Relaxed crystal structures

Ba3Sr2Ca4Mg3Si6O24 (P3), relaxed in r2SCAN:
{"group": "P3", "cell": {"a": 5.449, "c": 20.647}, "sites": [["Ba", "1a", 0, 0, 0], ["Ba", "1a", 0, 0, 0.3302], ["Ba", "1a", 0, 0, 0.6644], ["Sr", "1b", "1/3", "2/3", 0.5495], ["Sr", "1b", "1/3", "2/3", 0.8856], ["Ca", "1b", "1/3", "2/3", 0.2184], ["Ca", "1c", "2/3", "1/3", 0.1121], ["Ca", "1c", "2/3", "1/3", 0.4425], ["Ca", "1c", "2/3", "1/3", 0.7766], ["Mg", "1a", 0, 0, 0.1661], ["Mg", "1a", 0, 0, 0.4961], ["Mg", "1a", 0, 0, 0.8317], ["Si", "1b", "1/3", "2/3", 0.0773], ["Si", "1b", "1/3", "2/3", 0.4047], ["Si", "1b", "1/3", "2/3", 0.741], ["Si", "1c", "2/3", "1/3", 0.2556], ["Si", "1c", "2/3", "1/3", 0.5881], ["Si", "1c", "2/3", "1/3", 0.9234], ["O", "1b", "1/3", "2/3", 0], ["O", "1b", "1/3", "2/3", 0.3272], ["O", "1b", "1/3", "2/3", 0.6637], ["O", "1c", "2/3", "1/3", 0.0013], ["O", "1c", "2/3", "1/3", 0.3335], ["O", "1c", "2/3", "1/3", 0.666], ["O", "3d", 0.1147, 0.3549, 0.1088], ["O", "3d", 0.1204, 0.3531, 0.7726], ["O", "3d", 0.123, 0.3534, 0.4369], ["O", "3d", 0.3502, 0.1978, 0.5558], ["O", "3d", 0.3499, 0.1989, 0.8913], ["O", "3d", 0.3551, 0.2391, 0.2238]]}

Ba3MgTa2O9 (P63/mmc), relaxed in r2SCAN:
{"group": "P6_3/mmc", "cell": {"a": 5.872, "c": 14.345}, "sites": [["Ba", "2b", 0, 0, 0.25], ["Ba", "4f", "1/3", "2/3", 0.0985], ["Mg", "2a", 0, 0, 0], ["Ta", "4f", "1/3", "2/3", 0.6482], ["O", "6h", 0.5173, 0.0346, 0.25], ["O", "12k", 0.1696, 0.3392, 0.584]]}
